Relaxed crystal structures

C4H5O2N3 (P1), relaxed in r2SCAN+D4:
{"group": "P1", "cell": {"a": 3.836, "b": 5.659, "c": 6.195, "alpha": 89.89, "beta": 84.5, "gamma": 77.24}, "sites": [["C", "1a", 0, 0, 0], ["C", "1a", 0.0755, 0.7627, 0.0675], ["C", "1a", 0.7188, 0.1855, 0.6696], ["C", "1a", 0.8408, 0.751, 0.7758], ["H", "1a", 0.0385, 0.1674, 0.0666], ["H", "1a", 0.5141, 0.323, 0.7601], ["H", "1a", 0.6045, 0.1125, 0.5381], ["H", "1a", 0.7255, 0.6977, 0.6365], ["H", "1a", 0.9391, 0.2638, 0.6022], ["O", "1a", 0.2813, 0.4594, 0.2965], ["O", "1a", 0.3377, 0.824, 0.3694], ["N", "1a", 0.241, 0.6758, 0.2551], ["N", "1a", 0.8507, 0.9875, 0.8119], ["N", "1a", 0.9752, 0.6095, 0.9292]]}

CH3O2N (P-1), relaxed in r2SCAN+D4:
{"group": "P-1", "cell": {"a": 7.033, "b": 6.767, "c": 3.467, "alpha": 60.96, "beta": 63.89, "gamma": 65.06}, "sites": [["C", "2i", 0.1666, 0.1795, -0.0667], ["O", "2i", 0.9665, 0.2578, -0.0328], ["O", "2i", 0.2766, 0.9632, -0.0536], ["N", "2i", 0.2854, 0.3066, -0.1248], ["H", "2i", 0.1735, 0.8805, -0.0128], ["H", "2i", 0.204, 0.4641, -0.087], ["H", "2i", 0.4389, 0.2257, -0.0941]]}

Al(OH)3 (P-1), relaxed in r2SCAN+D4:
{"group": "P-1", "cell": {"a": 5.097, "b": 4.998, "c": 5.619, "alpha": 97.47, "beta": 57.47, "gamma": 120.52}, "sites": [["Al", "2i", 0.3363, 0.6642, -0.005], ["O", "2i", 0.213, 0.9441, 0.2238], ["O", "2i", 0.8403, 0.3119, 0.2226], ["O", "2i", 0.4834, 0.5896, 0.2114], ["H", "2i", 0.1191, 0.8874, 0.4224], ["H", "2i", 0.382, 0.6057, 0.4129], ["H", "2i", 0.8305, 0.1129, 0.2181]]}

ScO(OH)·H2O (P21), relaxed in r2SCAN+D4:
{"group": "P2_1", "cell": {"a": 4.029, "b": 3.254, "c": 10.512, "beta": 98.68}, "sites": [["Sc", "2a", 0.2863, 0, 0.0916], ["O", "2a", 0.7683, 0.0002, 0.0433], ["O", "2a", 0.3421, 0.5003, 0.223], ["O", "2a", 0.909, 0.4777, 0.3923], ["H", "2a", 0.5463, 0.4976, 0.2884], ["H", "2a", 0.074, 0.4968, 0.3314], ["H", "2a", -0.054, 0.7164, 0.4484]]}

ScO(OH)·H2O (P21), relaxed in r2SCAN+D4:
{"group": "P2_1", "cell": {"a": 4.037, "b": 3.225, "c": 9.967, "beta": 91.69}, "sites": [["Sc", "2a", 0.2569, 0, 0.0956], ["O", "2a", 0.7521, 0, 0.0457], ["O", "2a", 0.2614, 0.4995, 0.2334], ["O", "2a", 0.7753, 0.5071, 0.4108], ["H", "2a", 0.0853, 0.5031, 0.3005], ["H", "2a", 0.7823, 0.7741, 0.4548], ["H", "2a", 0.5813, 0.5161, 0.3478]]}

ScO(OH)·H2O (Pmn21), relaxed in r2SCAN+D4:
{"group": "Pmn2_1", "cell": {"a": 4.027, "b": 11.29, "c": 3.254}, "sites": [["Sc", "2a", 0, 0.0843, 0], ["O", "2a", 0, 0.9643, 0.5011], ["O", "2a", 0, 0.2049, 0.4961], ["O", "2a", 0, 0.4485, 0.8244], ["H", "2a", 0, 0.2883, 0.5507], ["H", "4b", 0.189, 0.4396, 1.0051]]}

Hg2O2·H2O (P21), relaxed in r2SCAN+D4:
{"group": "P2_1", "cell": {"a": 6.504, "b": 3.485, "c": 8.345, "beta": 89.93}, "sites": [["Hg", "2a", 0.8802, 0.2449, 0.1894], ["Hg", "2a", 0.3813, 0.246, 0.1719], ["O", "2a", 0.1315, 0.5696, 0.2288], ["O", "2a", 0.6341, 0.9163, 0.1357], ["O", "2a", 0.3159, 0.7585, 0.5097], ["H", "2a", 0.2258, 0.6886, 0.419], ["H", "2a", 0.4041, 0.5362, 0.524]]}

LuO(OH)·H2O (P21), relaxed in r2SCAN+D4:
{"group": "P2_1", "cell": {"a": 4.184, "b": 3.478, "c": 10.465, "beta": 99.33}, "sites": [["Lu", "2a", 0.2912, 0, 0.1001], ["O", "2a", 0.7676, 0.0002, 0.0406], ["O", "2a", 0.3515, 0.5003, 0.2377], ["O", "2a", 0.922, 0.4806, 0.4017], ["H", "2a", 0.5507, 0.499, 0.3024], ["H", "2a", 0.0858, 0.4953, 0.3432], ["H", "2a", 0.9708, 0.6888, 0.4654]]}

AlO(OH)·H2O (P21), relaxed in r2SCAN+D4:
{"group": "P2_1", "cell": {"a": 3.719, "b": 2.854, "c": 10.011, "beta": 90.85}, "sites": [["Al", "2a", 0.2532, 0, 0.082], ["O", "2a", 0.751, 0, 0.049], ["O", "2a", 0.261, 0.4999, 0.205], ["O", "2a", 0.7711, 0.5087, 0.3948], ["H", "2a", 0.0714, 0.5031, 0.2734], ["H", "2a", 0.774, 0.8183, 0.435], ["H", "2a", 0.5736, 0.5172, 0.3276]]}

ScO(OH)·H2O (P21), relaxed in r2SCAN:
{"group": "P2_1", "cell": {"a": 4.042, "b": 3.235, "c": 10.15, "beta": 92.11}, "sites": [["Sc", "2a", 0.2586, 0, 0.0941], ["O", "2a", 0.7528, 0, 0.0446], ["O", "2a", 0.2659, 0.4997, 0.2297], ["O", "2a", 0.7832, 0.5037, 0.4069], ["H", "2a", 0.0931, 0.502, 0.2961], ["H", "2a", 0.7907, 0.7689, 0.4508], ["H", "2a", 0.5893, 0.5143, 0.3448]]}
